Relaxed structures from a DFT study of interstitial H near the interface of SiO2 on Si(001) (model 2)

They can include metastable forms and reference structures, such as a clean host or a free molecule. Learned potentials proposed many of the starting structures, and made any amorphous part.

A periodic cell (H7O84Si167, net moment 1 μB), relaxed in HSE06:
258
Lattice="12.1738 0 0 0 12.1738 0 0.0833 -0.0539 29.9199" pbc="T T T"
H 12.088 8.16 0.069
Si 9.039 6.943 0.228
Si 7.019 10.741 0.548
Si 4.086 5.241 0.673
O 7.822 7.92 0.686
Si 0.913 0.402 0.83
O 8.589 5.568 0.946
H 3.506 1.207 1.141
Si 10.038 3.006 1.104
O 3.854 6.786 1.08
Si 11.133 7.748 1.11
Si 4.89 1.741 1.227
Si 12.167 4.1 1.23
O 2.022 11.422 1.162
Si 10.895 11.636 1.281
O 2.96 9.091 1.894
Si 7.295 8.841 1.953
Si 6.135 0.044 2.219
Si 8.718 4.585 2.248
Si 1.105 2.336 2.294
Si 4.718 3.742 2.364
Si 3.52 7.647 2.424
Si 9.905 1.146 2.492
Si 12.03 6.065 2.48
Si 10.976 9.647 2.482
Si 2.494 10.555 2.462
Si 6.715 4.256 3.527
Si 5.567 8.001 3.51
Si 7.913 0.657 3.641
Si 9.012 9.184 3.629
Si 4.336 11.49 3.612
Si 2.928 3.003 3.665
Si 1.775 6.674 3.713
Si 10.254 5.455 3.834
Si 0.62 10.216 3.837
Si 11.63 1.811 3.878
Si 6.103 6.107 4.873
Si 3.642 1.163 4.95
Si 7.289 2.474 4.989
Si 2.372 4.83 5.049
Si 9.618 7.347 5.05
Si 4.92 9.712 5.016
Si 8.472 10.99 5.018
Si 0.031 12.103 5.129
Si 10.956 3.651 5.163
Si 1.205 8.426 5.178
Si 5.442 1.838 6.313
Si 4.274 5.473 6.299
Si 1.877 0.56 6.413
Si 9.097 3.026 6.427
Si 7.824 6.672 6.375
Si 11.482 7.886 6.438
Si 3.089 9.092 6.407
Si 6.686 10.356 6.399
Si 10.319 11.534 6.399
Si 0.602 4.266 6.488
Si 6.044 0.026 7.69
Si 4.871 3.657 7.705
Si 3.665 7.264 7.739
Si 7.24 8.494 7.724
Si 9.736 1.186 7.757
Si 1.244 2.394 7.769
Si 8.491 4.868 7.76
Si 12.13 6.087 7.816
Si 10.924 9.732 7.781
Si 2.467 10.92 7.773
Si 7.855 0.627 9.031
Si 11.582 1.776 9.12
Si 3.067 3.037 9.11
Si 6.68 4.245 9.117
Si 1.822 6.71 9.116
Si 5.448 7.909 9.123
Si 9.07 9.056 9.054
Si 0.611 10.325 9.116
Si 4.282 11.573 9.114
Si 10.309 5.462 9.152
Si 8.151 10.841 10.204
Si 2.446 4.874 10.449
Si 0.115 -0.014 10.505
Si 3.704 1.217 10.486
Si 7.3 2.394 10.46
Si 10.957 3.604 10.456
Si 6.094 6.095 10.463
Si 9.714 7.318 10.492
Si 1.205 8.525 10.503
Si 4.817 9.739 10.477
H 9.49 11.12 11.157
Si 9.139 2.951 11.797
Si 0.613 4.252 11.781
Si 4.278 5.482 11.807
Si 7.905 6.719 11.844
Si 6.609 10.338 11.842
Si 1.919 0.584 11.879
Si 5.511 1.799 11.862
Si 11.539 7.937 11.851
Si 3.011 9.175 11.861
Si 10.698 11.589 12.107
Si 1.266 2.45 13.134
Si 8.517 4.813 13.076
Si 12.139 6.071 13.122
Si 3.703 7.338 13.128
Si 4.919 3.662 13.166
Si 7.373 8.601 13.202
Si 9.743 1.178 13.256
Si 2.45 10.945 13.347
Si 6.046 12.131 13.256
Si 11.067 9.683 13.398
Si 10.289 5.417 14.449
Si 1.822 6.743 14.368
Si 11.634 1.821 14.476
Si 3.098 3.046 14.488
Si 6.762 4.259 14.513
Si 5.539 7.961 14.495
Si 7.889 0.502 14.59
Si 9.153 9.174 14.693
Si 4.286 11.498 14.746
Si 0.665 10.339 14.812
Si 2.563 4.989 15.68
Si 7.416 2.432 15.836
Si 10.999 3.62 15.796
Si 6.385 6.201 15.788
Si 9.426 7.112 15.84
Si 3.678 1.288 15.945
Si 12.177 0.152 16.023
Si 1.214 8.338 15.984
Si 4.884 9.563 16.108
Si 8.507 10.982 16.154
O 7.896 6.655 16.405
Si 0.634 4.51 16.955
Si 4.263 6.029 17.001
Si 11.514 7.302 17.105
Si 10.122 0.276 17.236
Si 5.578 1.983 17.179
Si 9.364 2.602 17.173
Si 1.814 0.937 17.343
Si 3.251 8.201 17.287
Si 6.764 9.962 17.538
O 12.147 5.878 17.601
O 5.343 3.334 18.05
O 6.011 0.842 18.239
H 2.189 11.993 18.242
Si 1.489 3.027 18.507
O 11.341 8.123 18.484
O 9.123 3.359 18.632
Si 4.306 4.407 18.674
O 3.028 8.49 18.892
O 2.927 3.621 19.012
Si 6.029 11.609 19.015
O 9.915 10.173 19.184
Si 7.307 8.404 19.346
O 8.856 7.851 19.405
Si 10.501 11.663 19.399
O 6.274 7.145 19.501
Si 10.261 8.649 19.535
O 4.547 11.363 19.63
O 0.525 2.964 19.805
O 12.07 11.696 19.85
O 4.914 4.944 20.07
Si 8.919 3.208 20.235
O 7.078 11.708 20.247
O 7.909 1.987 20.518
Si 2.958 8.307 20.5
O 9.658 0.082 20.648
Si 5.407 6.367 20.646
H 7.104 9.227 20.559
O 2.338 0.011 20.8
O 10.343 2.888 20.917
O 1.463 7.885 20.944
Si 8.131 0.471 21.024
O 8.273 4.497 20.979
O 4.093 7.254 21.001
O 11 8.64 20.957
Si 3.663 11.257 20.973
Si 11.92 2.764 21.194
O 3.251 9.722 21.202
Si 0.761 12.107 21.169
Si 12.216 7.896 21.72
O 0.193 1.32 21.758
O 11.725 6.365 21.819
O 6.34 5.996 21.924
O 4.549 11.701 22.238
O 0.118 3.847 22.312
Si 7.36 4.784 22.3
O 0.637 10.985 22.294
H 7.945 0.332 22.469
O 6.592 3.42 22.739
Si 12.009 5.282 22.967
O 0.129 8.632 23.168
O 8.258 5.209 23.584
Si 12.225 10.204 23.559
O 4.984 1.565 23.735
O 1.149 5.779 23.737
Si 4.607 0.003 23.773
O 10.713 10.731 23.804
O 10.814 5.301 24.034
Si 6.117 2.645 24.08
O 3.159 11.922 24.443
Si 9.426 4.788 24.63
O 5.722 11.391 24.621
O 7.337 1.87 24.823
O 9.558 3.178 24.759
O 8.208 10.625 24.785
O 0.977 10.493 24.859
O 3.227 5.215 25.034
O 5.596 6.352 24.956
O 6.321 8.872 24.964
Si 9.725 11.089 25.032
O 5.473 3.74 25.063
O 9.655 0.532 25.223
Si 1.645 5.399 25.21
Si 8.834 1.912 25.448
Si 6.726 10.383 25.356
Si 4.739 5.092 25.497
Si 2.385 10.984 25.497
O 0.969 3.976 25.63
Si 6.034 7.594 25.888
O 3.304 9.716 25.897
O 9.185 5.463 26.084
O 1.267 6.615 26.212
O 10.304 10.184 26.237
O 2.89 2.443 26.595
O 7.356 7.233 26.739
O 0.433 1.558 26.842
Si 1.359 2.91 26.791
O 4.836 7.901 26.925
O 2.127 11.759 26.886
O 8.758 2.204 27.032
O 6.659 10.537 26.984
O 4.739 5.146 27.111
H 3.605 2.658 27.2
Si 8.261 6.019 27.291
Si 3.72 8.994 27.292
O 12.01 8.505 27.508
Si 1.08 7.432 27.598
Si 11.119 9.875 27.584
Si 0.888 0.229 27.684
O 7.297 4.803 27.779
O 2.415 8.295 27.933
O 11.996 11.207 27.866
O 5.417 2.908 28.095
O 1.116 3.699 28.163
Si 5.762 4.498 28.16
O 5.484 0.28 28.276
O 4.417 10.036 28.329
Si 5.825 10.858 28.363
O 9.277 0.149 28.526
Si 8.857 1.711 28.55
O 9.127 6.588 28.54
O 0.904 6.285 28.745
O 9.997 9.787 28.772
Si 5.842 1.659 29.049
O 1.256 0.731 29.181
O 7.434 1.8 29.301
Si 1.285 4.794 29.313
O 9.844 2.648 29.417
O 5.463 5.119 29.61
Si 9.384 11.087 29.602
O 2.85 4.726 29.774

A periodic cell (H7O84Si167, charge +1), relaxed in HSE06:
258
Lattice="12.1738 0 0 0 12.1738 0 0.0833 -0.0539 29.9199" pbc="T T T"
H 12.118 8.164 0.064
Si 9.056 6.947 0.215
Si 7.036 10.75 0.537
Si 4.115 5.26 0.671
O 7.849 7.935 0.673
Si 0.939 0.409 0.825
O 8.602 5.583 0.956
Si 10.06 3.013 1.099
O 3.905 6.809 1.076
Si 11.154 7.752 1.095
H 3.534 1.232 1.175
Si 4.922 1.761 1.234
Si 0.019 4.102 1.221
O 2.053 11.436 1.163
Si 10.919 11.643 1.273
Si 7.322 8.851 1.94
O 3.001 9.108 1.897
Si 6.165 0.055 2.212
Si 8.742 4.593 2.246
Si 1.137 2.343 2.292
Si 4.751 3.766 2.369
Si 3.556 7.661 2.418
Si 9.932 1.153 2.489
Si 12.051 6.07 2.468
Si 11.002 9.652 2.47
Si 2.527 10.57 2.46
Si 6.745 4.274 3.541
Si 5.606 8.007 3.506
Si 7.94 0.664 3.636
Si 9.04 9.19 3.619
Si 4.373 11.5 3.61
Si 2.966 3.011 3.667
Si 1.801 6.683 3.692
Si 10.28 5.46 3.83
Si 0.646 10.221 3.826
Si 11.659 1.82 3.872
Si 6.14 6.131 4.894
Si 3.694 1.171 4.959
Si 7.316 2.478 4.989
Si 2.405 4.848 5.032
Si 9.644 7.355 5.043
Si 4.963 9.718 5.006
Si 8.501 10.995 5.011
Si 0.06 12.109 5.116
Si 10.981 3.657 5.158
Si 1.232 8.43 5.164
Si 5.495 1.833 6.344
Si 4.3 5.483 6.297
Si 1.91 0.567 6.394
Si 9.118 3.037 6.421
Si 7.865 6.705 6.401
Si 11.508 7.887 6.426
Si 3.131 9.081 6.375
Si 6.72 10.361 6.401
Si 10.347 11.541 6.385
Si 0.632 4.292 6.464
Si 6.109 0.013 7.727
Si 9.741 1.185 7.743
Si 1.286 2.421 7.73
Si 4.894 3.665 7.703
Si 3.689 7.27 7.737
Si 2.533 10.917 7.725
Si 8.506 4.874 7.759
Si 12.149 6.093 7.814
Si 7.285 8.53 7.762
Si 10.938 9.734 7.764
Si 0.677 10.284 9.039
Si 7.926 0.596 9.104
Si 11.591 1.843 9.052
Si 3.083 3.05 9.104
Si 6.693 4.255 9.116
Si 10.323 5.461 9.146
Si 1.838 6.718 9.113
Si 5.47 7.914 9.125
Si 9.119 9.105 9.117
Si 4.31 11.57 9.11
Si 0.333 0.063 10.273
Si 2.45 4.88 10.447
Si 3.715 1.22 10.469
Si 7.295 2.397 10.455
Si 10.955 3.61 10.466
Si 6.099 6.098 10.47
Si 9.72 7.306 10.488
Si 1.228 8.531 10.509
Si 4.85 9.745 10.479
Si 8.448 10.915 10.459
H 11.334 11.689 11.202
Si 9.118 2.965 11.797
Si 0.611 4.259 11.778
Si 4.276 5.482 11.81
Si 7.905 6.725 11.848
Si 11.535 7.931 11.842
Si 1.942 0.59 11.893
Si 5.507 1.796 11.866
Si 3.04 9.176 11.865
Si 6.65 10.348 11.852
Si 10.05 11.389 12.099
Si 1.244 2.452 13.129
Si 8.497 4.82 13.084
Si 12.12 6.068 13.126
Si 3.685 7.328 13.138
Si 4.9 3.655 13.164
Si 7.339 8.586 13.219
Si 9.671 1.183 13.261
Si 2.428 10.927 13.348
Si 6.019 12.123 13.263
Si 10.964 9.644 13.392
Si 11.608 1.78 14.448
Si 1.797 6.736 14.371
Si 3.081 3.033 14.488
Si 6.735 4.258 14.514
Si 10.266 5.415 14.453
Si 5.509 7.95 14.512
Si 7.834 0.511 14.627
Si 9.095 9.136 14.74
Si 0.597 10.347 14.779
Si 4.257 11.494 14.754
Si 2.539 4.976 15.673
Si 10.966 3.587 15.764
Si 6.343 6.185 15.806
Si 7.382 2.448 15.859
Si 9.383 7.08 15.876
Si 12.143 0.141 16.022
Si 3.653 1.281 15.953
Si 1.153 8.336 15.971
Si 4.855 9.56 16.115
Si 8.472 10.977 16.174
O 7.856 6.614 16.432
Si 0.609 4.47 16.929
Si 4.217 6.022 17.011
Si 11.473 7.271 17.12
Si 10.093 0.27 17.244
Si 5.546 1.988 17.195
Si 9.344 2.595 17.177
Si 1.787 0.916 17.342
Si 3.207 8.209 17.283
O 12.113 5.837 17.562
Si 6.731 9.955 17.553
O 5.296 3.332 18.068
O 6.008 0.84 18.231
H 2.158 11.957 18.224
Si 1.45 3.004 18.506
O 11.319 8.051 18.521
O 9.131 3.362 18.63
Si 4.258 4.404 18.692
O 2.993 8.493 18.885
O 2.878 3.614 19.015
Si 6.004 11.613 19.021
O 9.935 10.156 19.143
O 8.827 7.86 19.427
Si 7.274 8.395 19.364
Si 10.491 11.651 19.403
O 6.247 7.131 19.5
Si 10.245 8.637 19.55
O 4.516 11.384 19.619
O 0.469 2.937 19.785
O 12.057 11.705 19.853
O 4.862 4.946 20.082
Si 8.902 3.205 20.234
O 7.052 11.701 20.252
O 7.895 1.975 20.486
Si 2.934 8.319 20.499
O 9.631 0.051 20.646
H 7.053 9.22 20.571
Si 5.376 6.364 20.654
O 2.32 0.028 20.796
O 10.314 2.878 20.937
O 1.439 7.903 20.941
Si 8.11 0.467 21.022
O 8.246 4.494 20.963
O 4.071 7.267 20.998
O 10.977 8.658 20.974
Si 3.644 11.273 20.971
Si 11.894 2.759 21.197
O 3.235 9.736 21.189
Si 0.747 12.112 21.177
Si 12.198 7.908 21.728
O 0.172 1.321 21.768
O 11.712 6.375 21.814
O 6.316 5.988 21.923
O 4.54 11.712 22.227
O 0.115 3.858 22.288
Si 7.348 4.784 22.297
O 0.636 10.982 22.293
H 7.926 0.35 22.468
O 6.594 3.414 22.74
Si 12.006 5.288 22.957
O 0.12 8.636 23.178
O 8.258 5.219 23.567
Si 12.223 10.209 23.566
O 4.982 1.567 23.735
O 1.149 5.781 23.724
Si 4.604 0.006 23.767
O 10.714 10.743 23.803
O 10.814 5.3 24.026
Si 6.114 2.645 24.084
O 3.156 11.921 24.434
Si 9.422 4.793 24.616
O 5.721 11.389 24.607
O 9.548 3.182 24.743
O 7.331 1.869 24.832
O 8.21 10.634 24.781
O 0.977 10.498 24.863
O 3.231 5.234 25.023
O 5.609 6.353 24.959
O 6.328 8.876 24.963
Si 9.726 11.099 25.032
O 5.472 3.746 25.061
O 9.656 0.541 25.223
Si 1.648 5.41 25.198
Si 6.728 10.389 25.348
Si 8.833 1.919 25.445
Si 4.739 5.099 25.493
Si 2.389 10.987 25.495
O 0.974 3.989 25.628
Si 6.042 7.599 25.889
O 3.308 9.719 25.896
O 9.185 5.469 26.07
O 1.27 6.628 26.199
O 10.308 10.195 26.237
O 2.909 2.454 26.543
O 7.364 7.242 26.744
O 0.447 1.57 26.844
Si 1.382 2.916 26.776
O 4.843 7.905 26.925
O 2.138 11.766 26.883
O 8.772 2.218 27.029
O 6.659 10.551 26.977
O 4.736 5.149 27.109
H 3.622 2.622 27.164
Si 8.267 6.021 27.28
Si 3.726 8.996 27.289
O 12.019 8.513 27.505
Si 1.087 7.438 27.587
Si 11.13 9.884 27.578
Si 0.899 0.238 27.68
O 7.303 4.805 27.765
O 2.422 8.296 27.933
O 12.006 11.217 27.865
O 5.423 2.91 28.09
Si 5.768 4.5 28.148
O 1.178 3.696 28.161
O 5.484 0.286 28.287
O 4.423 10.039 28.329
Si 5.827 10.864 28.356
O 9.295 0.161 28.523
Si 8.871 1.721 28.543
O 9.139 6.579 28.534
O 0.912 6.285 28.732
O 10.012 9.794 28.773
Si 5.855 1.668 29.046
O 1.273 0.737 29.179
O 7.447 1.804 29.296
Si 1.31 4.802 29.303
O 9.856 2.656 29.418
O 5.482 5.118 29.604
Si 9.402 11.096 29.595
O 2.864 4.752 29.799
